Relaxed structures: RuO2 on ZnS(001)

The contact is strained to fit the semiconductor's face, in one or more orientations, and the learned potential PET-MAD chose the terminations. DFT then relaxed each cell, with the semiconductor's middle held.

A periodic cell with two interfaces (O70Ru30S44Zn53), relaxed in r2SCAN:
197
Lattice="3.8099 3.8099 0 -11.4297 7.6198 0 -4.2951 3.5525 40.6054" pbc="T T T"
S 0 1.905 0.673
S -7.62 5.715 0.673
S -3.81 5.715 0.673
S 0 5.715 0.673
S -7.62 9.525 0.673
Zn -1.905 1.905 2.021
Zn -5.715 5.715 2.021
Zn -1.905 5.715 2.021
Zn -9.525 9.525 2.021
Zn -5.715 9.525 2.021
S -1.905 3.81 3.368
S 1.905 3.81 3.368
S -9.525 7.62 3.368
S -5.715 7.62 3.368
S -1.905 7.62 3.368
Zn -3.81 3.81 4.715
Zn 0 3.81 4.715
Zn -7.62 7.62 4.715
Zn -3.81 7.62 4.715
Zn -7.62 11.43 4.715
S -0.001 1.907 6.045
S -7.601 9.519 6.049
S -7.608 5.71 6.071
S -3.814 5.716 6.065
S -0.015 5.716 6.059
Zn -1.91 1.933 7.394
Zn -5.703 5.711 7.448
Zn -1.918 5.711 7.44
Zn -9.514 9.542 7.372
Zn -5.705 9.466 7.421
S 1.913 3.82 8.714
S -9.532 7.619 8.684
S -1.919 3.797 8.769
S -5.706 7.602 8.828
S -1.902 7.616 8.783
Zn -7.601 11.501 10.029
Zn 0.011 3.833 10.072
Zn -7.695 7.564 10.076
Zn -3.842 3.759 10.191
Zn -3.758 7.52 10.207
S -3.571 5.63 11.444
S -11.388 9.551 11.423
S -7.645 9.562 11.352
S 0.136 5.644 11.51
S -7.729 5.726 11.529
Zn -5.857 8.958 12.66
Zn -9.476 9.586 12.714
Zn -1.791 1.971 12.989
Zn -1.176 5.357 13.436
Zn -4.245 5.994 13.554
Zn -7.367 6.682 13.646
O -5.578 7.38 13.853
O -8.751 8.027 13.953
O -2.49 6.522 14.214
O -11.956 8.808 14.265
O -1.404 3.656 14.419
O 0.522 5.718 14.363
Zn -10.581 7.623 14.387
O -6.65 9.597 14.526
O -9.763 10.374 14.505
O -4.405 4.477 14.751
O -3.632 8.981 14.804
Ru -8.428 9.291 15.544
Ru -11.474 10.19 15.522
Ru -3.085 3.274 15.551
Ru -2.301 7.775 15.598
Ru -5.345 8.503 15.612
O -4.018 7.274 16.431
O -7.084 8.013 16.375
O -10.137 8.838 16.375
O -1.688 2.104 16.48
O -0.943 6.603 16.483
O 0.209 3.963 16.799
O -8.186 10.727 16.805
O -2.828 4.676 16.851
O -5.905 5.384 16.897
O -5.155 9.92 16.881
Ru -7.253 6.619 17.728
Ru -10.304 7.382 17.717
Ru -9.514 12.017 17.689
Ru -1.131 5.142 17.753
Ru -4.194 5.865 17.759
O 0.57 5.597 18.612
O -2.499 6.345 18.635
O -5.562 7.1 18.616
O -8.605 7.87 18.587
O -11.628 8.634 18.585
O -1.342 3.689 19.015
O -4.397 4.429 19.043
O -3.643 8.999 19.038
O -6.689 9.77 19.02
O -9.73 10.552 18.978
Ru -3.041 3.211 19.906
Ru -2.289 7.777 19.914
Ru -5.339 8.543 19.907
Ru -8.39 9.318 19.881
Ru -11.421 10.08 19.878
O -0.931 6.547 20.781
O -3.995 7.313 20.789
O -7.047 8.091 20.774
O -10.081 8.857 20.754
O -13.116 9.606 20.765
O -2.846 4.646 21.193
O -5.903 5.413 21.195
O -5.13 9.994 21.19
O -8.172 10.756 21.177
O -11.218 11.507 21.181
Ru -1.146 5.104 22.066
Ru -4.201 5.865 22.071
Ru -7.242 6.65 22.07
Ru -10.281 7.426 22.052
Ru -9.52 11.983 22.053
O 0.553 5.578 22.932
O -2.498 6.316 22.934
O -5.539 7.112 22.936
O -8.591 7.905 22.934
O -11.63 8.647 22.925
O -6.667 9.804 23.345
O -1.357 3.678 23.37
O -4.408 4.419 23.363
O -3.619 9.01 23.365
O -9.725 10.575 23.368
Ru -3.064 3.185 24.246
Ru -2.293 7.734 24.234
Ru -5.325 8.551 24.22
Ru -8.358 9.359 24.232
Ru -11.43 10.083 24.235
O -7.034 8.087 25.044
O -0.967 6.472 25.107
O -4.012 7.268 25.101
O -10.067 8.877 25.066
O -13.138 9.566 25.084
O -2.895 4.598 25.579
O -5.911 5.342 25.556
O -5.204 9.998 25.557
O -8.159 10.769 25.61
O -11.245 11.451 25.604
Ru -7.267 6.69 26.29
Ru -1.17 5.066 26.441
Ru -4.207 5.848 26.402
Ru -10.252 7.551 26.399
Ru -9.529 11.997 26.418
O -11.601 8.704 27.237
O -10.895 13.199 27.207
O -2.51 6.28 27.281
O -5.593 7.006 27.283
O -8.463 7.914 27.279
O -3.83 9.245 27.744
O -4.452 4.644 27.936
Zn -2.45 8.039 27.929
Zn -5.691 8.721 27.907
O -12.902 11.439 27.868
O -9.723 10.89 27.986
O -6.546 10.346 28.227
Zn -3.24 3.268 28.437
Zn -11.471 10.3 28.423
Zn -8.197 10.873 29.145
Zn -8.598 7.206 29.151
S -0.326 5.685 30.251
S -11.855 9.086 30.393
S -4.44 9.08 30.52
S -8.208 9.03 30.559
Zn -9.974 13.095 31.653
Zn -1.772 5.528 31.923
Zn -10.088 9.224 31.873
Zn -6.299 9.219 31.852
Zn -6.749 5.483 32.122
S -13.76 11.225 33.094
S -10.031 11.206 33.13
S -10.069 7.314 33.227
S -2.364 7.357 33.205
S -6.221 7.346 33.268
Zn -4.209 3.578 34.532
Zn -11.894 11.164 34.527
Zn -8.169 11.172 34.533
Zn -4.287 7.338 34.579
Zn -8.178 7.374 34.57
S -4.295 5.457 35.891
S -11.915 9.267 35.891
S -8.105 9.267 35.891
S -4.295 9.267 35.891
S -11.915 13.077 35.891
Zn -6.2 5.457 37.238
Zn -2.39 5.457 37.238
Zn -10.01 9.267 37.238
Zn -6.2 9.267 37.238
Zn -10.01 13.077 37.238
S -10.01 7.362 38.585
S -6.2 7.362 38.585
S -2.39 7.362 38.585
S -13.82 11.172 38.585
S -10.01 11.172 38.585
Zn -4.295 3.553 39.932
Zn -8.105 7.362 39.932
Zn -4.295 7.362 39.932
Zn -11.915 11.172 39.932
Zn -8.105 11.172 39.932

A periodic cell with two interfaces (O84Ru36S47Zn57), relaxed in r2SCAN:
224
Lattice="7.6198 0 0 0 11.4297 0 -0.2592 1.5721 37.8941" pbc="T T T"
S 0 1.905 0.673
S 3.81 1.905 0.673
S 0 5.715 0.673
S 3.81 5.715 0.673
S 0 9.525 0.673
S 3.81 9.525 0.673
Zn 1.905 1.905 2.021
Zn 5.715 1.905 2.021
Zn 1.905 5.715 2.021
Zn 5.715 5.715 2.021
Zn 1.905 9.525 2.021
Zn 5.715 9.525 2.021
S 1.905 3.81 3.368
S 5.715 3.81 3.368
S 1.905 7.62 3.368
S 5.715 7.62 3.368
S 1.905 11.43 3.368
S 5.715 11.43 3.368
Zn 0 3.81 4.715
Zn 3.81 3.81 4.715
Zn 0 7.62 4.715
Zn 3.81 7.62 4.715
Zn 0 11.43 4.715
Zn 3.81 11.43 4.715
S 0.08 1.909 6.031
S -0.025 9.494 6.036
S 3.841 9.514 6.032
S 3.867 1.902 6.069
S 0.03 5.728 6.072
S 3.767 5.719 6.072
Zn 1.91 9.513 7.322
Zn 1.961 1.82 7.424
Zn 5.816 1.946 7.378
Zn 5.693 5.803 7.385
Zn 1.878 5.785 7.515
Zn 5.722 9.302 7.451
S 5.765 11.37 8.591
S 6.038 3.879 8.661
S 1.654 11.349 8.725
S 2.126 3.751 8.784
S 2.077 7.738 8.83
S 5.756 7.517 8.906
Zn 3.686 11.133 9.469
Zn 4.133 3.871 9.867
Zn 3.916 7.21 10.424
Zn 1.211 8.798 10.731
Zn 1.296 3.221 10.839
Zn 6.363 5.194 10.804
Zn 6.402 10.884 10.756
O 4.44 5.409 11.131
O 4.476 10.975 11.247
O 7.097 9.21 11.345
O 2.013 1.558 11.429
O 7.17 3.559 11.455
O 2.196 7.359 11.646
O 4.622 2.875 11.717
O 7.125 0.795 11.919
Zn 3.829 1.212 11.86
O 7.198 6.51 11.887
O 4.594 8.346 11.942
O 2.012 10.22 11.914
O 2.052 4.622 12.007
Ru 6.356 8.118 12.746
Ru 6.405 2.453 12.76
Ru 3.81 4.386 12.818
Ru 1.315 6.257 12.777
Ru 3.76 9.882 12.811
Ru 1.219 11.867 12.776
O 0.496 2.143 13.649
O 5.609 4.13 13.608
O 5.56 9.765 13.609
O 3.058 11.658 13.607
O 3.078 5.959 13.713
O 0.479 7.889 13.672
O 5.579 1.243 14.052
O 3.077 3.134 14.088
O 0.529 5.051 14.097
O 5.602 6.949 14.104
O 3.023 8.79 14.149
O 0.493 10.705 14.098
Ru 1.279 3.37 14.944
Ru 6.339 10.983 14.942
Ru 3.826 1.474 14.961
Ru 6.379 5.291 14.971
Ru 3.83 7.172 14.997
Ru 1.255 9.062 14.995
O 2.058 1.711 15.812
O 7.143 3.615 15.818
O 4.614 5.519 15.842
O 7.12 9.336 15.842
O 4.584 11.244 15.818
O 2.055 7.422 15.864
O 7.134 0.757 16.246
O 4.602 2.662 16.262
O 2.064 4.563 16.261
O 7.141 6.48 16.285
O 4.61 8.381 16.285
O 2.055 10.283 16.27
Ru 6.367 2.404 17.123
Ru 3.825 4.308 17.134
Ru 1.282 6.21 17.148
Ru 3.823 10.039 17.14
Ru 1.286 11.938 17.119
Ru 6.363 8.129 17.156
O 0.508 2.153 17.992
O 5.59 4.051 18
O 3.046 5.953 18.01
O 0.506 7.862 18.019
O 5.585 9.785 18.01
O 3.045 11.692 18
O 5.592 1.202 18.435
O 3.051 3.102 18.435
O 0.503 5.001 18.44
O 5.585 6.912 18.447
O 3.05 8.819 18.433
O 0.51 10.732 18.428
Ru 3.83 1.457 19.309
Ru 1.288 3.354 19.302
Ru 6.361 5.257 19.308
Ru 3.821 7.164 19.307
Ru 1.293 9.081 19.303
Ru 6.372 10.986 19.303
O 2.07 1.713 20.181
O 7.147 3.608 20.169
O 4.598 5.51 20.173
O 2.067 7.426 20.178
O 7.144 9.331 20.165
O 4.611 11.233 20.174
O 4.601 2.659 20.616
O 2.058 4.556 20.609
O 7.138 6.462 20.61
O 4.602 8.379 20.605
O 2.067 10.283 20.607
O 7.153 12.19 20.606
Ru 6.379 2.408 21.483
Ru 3.817 4.308 21.485
Ru 1.282 6.214 21.482
Ru 6.366 8.129 21.463
Ru 3.827 10.027 21.483
Ru 1.285 11.936 21.484
O 5.597 4.063 22.315
O 3.052 5.956 22.339
O 0.509 7.86 22.323
O 5.615 9.786 22.334
O 3.05 11.682 22.335
O 0.542 2.168 22.375
O 5.578 1.21 22.777
O 0.522 4.979 22.77
O 5.582 6.968 22.806
O 3.096 8.813 22.818
O 0.531 10.705 22.751
O 3.08 3.129 22.866
Ru 3.81 1.413 23.63
Ru 6.355 5.25 23.59
Ru 1.315 9.032 23.638
Ru 6.362 11.006 23.614
Ru 1.302 3.361 23.698
Ru 3.801 7.138 23.69
O 2.072 7.476 24.377
O 7.125 3.64 24.466
O 4.595 5.517 24.507
O 4.618 11.225 24.461
O 7.173 9.385 24.621
O 2.165 1.795 24.691
O 7.158 12.081 24.935
O 7.142 6.262 24.978
O 1.992 10.123 25.065
O 4.594 2.437 25.245
O 1.883 4.461 25.177
O 4.514 8.169 25.275
Zn 6.358 7.893 25.49
Zn 3.738 4.215 25.556
Zn 3.793 9.881 25.613
Zn 6.475 2.265 25.663
Zn 0.474 10.734 25.974
Zn 0.405 5.144 26.252
Zn 3.21 1.645 26.466
S 7.267 3.42 27.631
S -0.15 7.236 27.682
S 3.543 11.118 27.663
S 3.452 3.588 27.83
S 7.405 11.183 27.985
Zn 1.505 3.406 29.05
Zn 5.421 3.46 29.039
Zn 5.418 11.151 29.04
Zn 1.698 11.113 29.138
Zn 5.937 7.255 29.333
Zn 1.287 7.325 29.399
S 5.451 9.197 30.435
S 1.665 1.59 30.502
S 5.444 1.588 30.466
S 1.613 5.346 30.468
S 5.43 5.358 30.469
S 1.71 9.218 30.531
Zn 3.567 1.585 31.829
Zn 7.354 1.568 31.804
Zn 3.523 5.382 31.841
Zn 7.358 9.218 31.841
Zn 7.338 5.363 31.859
Zn 3.61 9.179 31.872
S 3.551 3.477 33.18
S 7.361 3.477 33.18
S 3.551 7.287 33.18
S 7.361 7.287 33.18
S 3.551 11.097 33.18
S 7.361 11.097 33.18
Zn 1.646 3.477 34.527
Zn 5.456 3.477 34.527
Zn 1.646 7.287 34.527
Zn 5.456 7.287 34.527
Zn 1.646 11.097 34.527
Zn 5.456 11.097 34.527
S 1.646 1.572 35.874
S 5.456 1.572 35.874
S 1.646 5.382 35.874
S 5.456 5.382 35.874
S 1.646 9.192 35.874
S 5.456 9.192 35.874
Zn 3.551 1.572 37.221
Zn 7.361 1.572 37.221
Zn 3.551 5.382 37.221
Zn 7.361 5.382 37.221
Zn 3.551 9.192 37.221
Zn 7.361 9.192 37.221

A periodic cell with two interfaces (O84Ru36S48Zn58), relaxed in r2SCAN:
226
Lattice="3.8099 3.8099 0 -11.4297 11.4297 0 -5.4219 5.7539 37.9057" pbc="T T T"
S 0 1.905 0.673
S -3.81 5.715 0.673
S 0 5.715 0.673
S -7.62 9.525 0.673
S -3.81 9.525 0.673
S -7.62 13.335 0.673
Zn -1.905 5.715 2.021
Zn 1.905 5.715 2.021
Zn -5.715 9.525 2.021
Zn -1.905 9.525 2.021
Zn -9.525 13.335 2.021
Zn -5.715 13.335 2.021
S -1.905 3.81 3.367
S 1.905 3.81 3.367
S -5.715 7.62 3.367
S -1.905 7.62 3.367
S -9.525 11.43 3.367
S -5.715 11.43 3.367
Zn 0 3.81 4.715
Zn -3.81 7.62 4.715
Zn 0 7.62 4.715
Zn -7.62 11.43 4.715
Zn -3.81 11.43 4.715
Zn -7.62 15.24 4.715
S -0.037 1.908 6.015
S -7.609 13.337 5.989
S -3.79 5.697 6.095
S -0.047 5.701 6.056
S -7.581 9.537 6.093
S -3.759 9.542 6.091
Zn -5.743 13.331 7.342
Zn -9.518 13.461 7.269
Zn 1.861 5.662 7.376
Zn -1.911 5.622 7.511
Zn -5.645 9.467 7.467
Zn -1.867 9.488 7.532
S -9.609 11.531 8.572
S -9.626 15.217 8.692
S -1.711 7.521 8.823
S -5.46 7.625 8.78
S -5.782 11.569 8.85
S -1.899 3.642 8.852
Zn -7.801 11.235 9.89
Zn -11.515 11.606 9.854
Zn 0.131 7.354 10.498
Zn -0.566 3.048 10.676
Zn -2.991 7.904 10.675
Zn -6.085 8.436 10.787
Zn -5.504 12.813 10.852
O -7.522 9.7 11.124
O -6.972 14.068 11.205
O -4.328 9.088 11.378
O -1.206 8.431 11.522
O -10.297 14.807 11.457
O -11.982 12.664 11.592
O -2.038 3.921 11.667
Zn -8.815 13.732 11.711
O -0.042 5.81 11.838
O -8.71 11.883 11.766
O -3.135 6.451 11.972
O -6.264 7.048 12.108
O -5.612 11.401 12.115
Ru -10.518 11.575 12.743
Ru -10.012 16.196 12.716
Ru -1.711 5.333 12.769
Ru -4.851 5.877 12.826
Ru -4.185 10.255 12.854
Ru -7.338 10.862 12.853
O -8.468 14.868 13.529
O -9.116 10.37 13.597
O -0.206 4.217 13.65
O -3.408 4.813 13.739
O -2.763 9.133 13.705
O -5.926 9.701 13.667
O -2.094 2.259 14.064
O -1.476 6.651 14.146
O -7.195 12.264 14.148
O -10.355 12.965 14.052
O -4.666 7.225 14.201
O -4.028 11.637 14.195
Ru -11.785 14.17 14.928
Ru 0.264 7.181 15.005
Ru -6.104 8.363 15.043
Ru -5.471 12.821 14.984
Ru -8.633 13.476 14.951
Ru -2.926 7.764 15.052
O -1.807 3.873 15.832
O -6.912 14.009 15.805
O -10.055 14.664 15.783
O -1.204 8.297 15.889
O -4.38 8.91 15.888
O -7.558 9.543 15.853
O 0.093 5.775 16.297
O -5.639 11.445 16.342
O -8.808 12.102 16.296
O -11.966 12.765 16.261
O -3.104 6.385 16.361
O -6.28 6.997 16.384
Ru -10.536 11.597 17.139
Ru -9.887 16.053 17.131
Ru -1.636 5.243 17.176
Ru -4.827 5.856 17.221
Ru -4.199 10.289 17.213
Ru -7.37 10.935 17.177
O -3.368 4.709 18.037
O -9.101 10.426 18.019
O -8.451 14.896 17.983
O -11.61 15.527 17.99
O -2.754 9.136 18.071
O -5.936 9.771 18.053
O -1.478 6.612 18.532
O -4.021 11.678 18.533
O -7.186 12.335 18.493
O -10.351 12.987 18.474
O -9.72 17.429 18.482
O -4.658 7.231 18.556
Ru -8.619 13.513 19.322
Ru -11.795 14.153 19.322
Ru 0.258 7.145 19.361
Ru -2.927 7.754 19.404
Ru -6.102 8.382 19.397
Ru -5.46 12.841 19.359
O -1.193 8.283 20.237
O -7.54 9.544 20.213
O -6.892 14.027 20.171
O -10.067 14.683 20.167
O -13.249 15.297 20.19
O -4.376 8.903 20.252
O -5.617 11.453 20.717
O -8.766 12.122 20.66
O -11.972 12.792 20.657
O -11.359 17.22 20.707
O -3.115 6.387 20.755
O -6.283 6.998 20.76
Ru -7.355 10.932 21.532
Ru -10.509 11.62 21.488
Ru -9.888 16.081 21.515
Ru -1.659 5.227 21.563
Ru -4.849 5.822 21.612
Ru -4.188 10.264 21.61
O -9.094 10.434 22.328
O -8.425 14.912 22.262
O -11.631 15.512 22.325
O -3.392 4.65 22.413
O -5.919 9.739 22.432
O -2.773 9.057 22.455
O -7.202 12.305 22.889
O -10.377 13.009 22.856
O -9.711 17.4 22.942
O -1.491 6.519 22.997
O -4.714 7.175 23.004
O -4.023 11.673 22.965
Ru -8.649 13.611 23.576
Ru -5.453 12.907 23.658
Ru -11.78 14.222 23.681
Ru -2.955 7.686 23.829
Ru -6.111 8.424 23.767
Ru -11.165 18.545 23.778
O -9.994 14.849 24.367
O -1.216 8.255 24.54
O -6.898 14.045 24.461
O -4.384 8.845 24.639
O -13.2 15.313 24.553
O -7.585 9.61 24.697
Zn -7.449 11.433 25.248
O -3.182 6.453 25.312
O -5.598 11.744 25.286
O -8.91 12.591 25.268
O -11.245 17.428 25.356
O -11.682 13.196 25.528
Zn -10.58 11.608 25.696
Zn -13.028 16.881 25.815
Zn -4.867 5.739 25.945
O -6.413 7.075 25.872
Zn -4.59 10.149 25.985
Zn -10.007 14.138 26.166
Zn -9.6 17.366 26.371
Zn -8.506 9.069 26.705
S -6.141 8.267 27.079
S -1.537 7.918 27.625
S -9.315 11.02 27.727
S -13.077 15.436 27.73
S -9.352 15.413 27.839
S -5.41 11.049 28.083
Zn -14.971 15.374 29.035
Zn -7.431 11.4 29.149
Zn -7.392 15.157 29.127
Zn -7.269 7.668 29.193
Zn -11.267 15.323 29.169
Zn -3.003 7.752 29.29
S -11.168 13.33 30.424
S -3.481 5.832 30.459
S -7.401 13.297 30.494
S -11.156 17.267 30.463
S -7.343 9.528 30.553
S -3.436 9.591 30.553
Zn -13.062 13.37 31.819
Zn -9.304 13.371 31.846
Zn -5.341 5.769 31.882
Zn -5.406 9.566 31.856
Zn -5.47 13.359 31.851
Zn -13.019 17.184 31.851
S -5.422 7.659 33.191
S -9.232 11.469 33.191
S -5.422 11.469 33.191
S -13.042 15.279 33.191
S -9.232 15.279 33.191
S -13.042 19.088 33.191
Zn -7.327 7.659 34.538
Zn -3.517 7.659 34.538
Zn -11.137 11.469 34.538
Zn -7.327 11.469 34.538
Zn -14.947 15.279 34.538
Zn -11.137 15.279 34.538
S -7.327 9.564 35.885
S -3.517 9.564 35.885
S -11.137 13.374 35.885
S -7.327 13.374 35.885
S -14.947 17.184 35.885
S -11.137 17.184 35.885
Zn -5.422 5.754 37.232
Zn -9.232 9.564 37.232
Zn -5.422 9.564 37.232
Zn -13.042 13.374 37.232
Zn -9.232 13.374 37.232
Zn -13.042 17.184 37.232
